Relaxed structures: I41/amd Sn(100) on Pm-3m ZrRh3(111)

3 cells of Sn(100) on 2 of ZrRh3(111), with [010] along [10-1]; the film is strained by +0.5% and −5.0% in the plane and +2.2% along its normal. The learned potential PET-MAD placed the film on the substrate, for up to three pairs of terminations. DFT then relaxed up to 6 Å on each side of the interface, with the rest of the substrate held and the rest of the film rigid, and the same atoms of each slab alone.

The interface (Rh36Sn24Zr12), relaxed in r2SCAN+rVV10:
72
Lattice="5.5464 0 0 0 9.6067 0 0 0 35.84" pbc="T T F"
Rh 1.379 4.001 6.649
Rh 4.17 3.999 6.649
Rh 1.397 8.802 6.649
Rh 4.152 8.804 6.649
Rh 0.003 1.613 6.652
Zr 2.776 1.602 6.674
Zr 0.003 6.405 6.674
Rh 2.776 6.417 6.652
Rh 1.391 0.806 8.851
Rh 4.155 0.804 8.852
Rh 2.773 3.197 8.852
Zr 5.543 3.205 8.854
Rh 1.381 5.608 8.852
Rh 4.164 5.609 8.851
Rh 0 8 8.852
Zr 2.769 8.009 8.854
Zr 0 0 11.112
Rh 2.773 0 11.112
Rh 1.387 2.402 11.112
Rh 4.16 2.402 11.112
Rh 0 4.803 11.112
Zr 2.773 4.803 11.112
Rh 1.387 7.205 11.112
Rh 4.16 7.205 11.112
Zr 2.771 1.601 13.332
Zr 5.542 6.401 13.328
Rh 5.545 1.608 13.383
Rh 1.38 4.005 13.38
Rh 4.16 4.002 13.378
Rh 2.773 6.409 13.379
Rh 1.395 8.806 13.369
Rh 4.161 8.811 13.377
Rh 1.401 0.799 15.626
Rh 4.143 0.828 15.646
Rh 2.774 3.199 15.615
Rh 1.365 5.628 15.625
Rh 4.177 5.61 15.631
Rh 0.035 8.001 15.599
Zr 2.811 8.041 15.649
Zr 0.012 3.219 15.676
Zr 2.726 4.822 17.706
Zr 5.506 9.599 17.713
Rh 1.397 2.357 17.865
Rh 4.113 2.441 17.887
Rh 1.438 7.212 17.877
Rh 4.266 7.177 17.855
Rh 2.765 0.011 18.172
Rh 5.528 4.813 18.181
Sn 3.101 7.698 20.091
Sn 1.195 3.465 20.23
Sn 0.338 6.672 20.169
Sn 4.015 1.284 20.271
Sn 1.201 0.463 20.419
Sn 3.943 4.269 20.392
Sn 0.964 6.317 23.13
Sn 3.734 8.013 23.091
Sn 3.768 1.594 23.212
Sn 1.01 3.138 23.197
Sn 3.765 4.837 23.243
Sn 0.998 9.496 23.25
Sn 1.019 0.088 26.196
Sn 3.791 1.449 26.196
Sn 1.019 3.29 26.196
Sn 3.791 4.651 26.196
Sn 1.019 6.492 26.196
Sn 3.791 7.853 26.196
Sn 3.791 1.677 29.176
Sn 1.019 3.067 29.175
Sn 3.791 4.879 29.176
Sn 1.019 6.269 29.175
Sn 3.791 8.082 29.176
Sn 1.019 9.471 29.175

The strained slab of I41/amd Sn(100) alone (Sn24), relaxed in r2SCAN+rVV10:
24
Lattice="5.5464 0 0 0 9.6067 0 0 0 22.4" pbc="T T F"
Sn 3.825 1.565 6.823
Sn 1.052 3.183 6.824
Sn 3.825 4.768 6.822
Sn 1.053 6.386 6.823
Sn 3.826 7.97 6.823
Sn 1.052 9.588 6.823
Sn 3.825 1.589 9.716
Sn 1.051 3.158 9.716
Sn 3.825 4.792 9.715
Sn 1.051 6.36 9.715
Sn 3.825 7.994 9.715
Sn 1.051 9.562 9.715
Sn 1.051 0.09 12.689
Sn 3.823 1.451 12.688
Sn 1.051 3.292 12.689
Sn 3.823 4.653 12.688
Sn 1.051 6.494 12.689
Sn 3.823 7.855 12.688
Sn 3.822 1.679 15.669
Sn 1.05 3.069 15.667
Sn 3.822 4.881 15.669
Sn 1.05 6.271 15.667
Sn 3.822 8.084 15.669
Sn 1.05 9.473 15.667
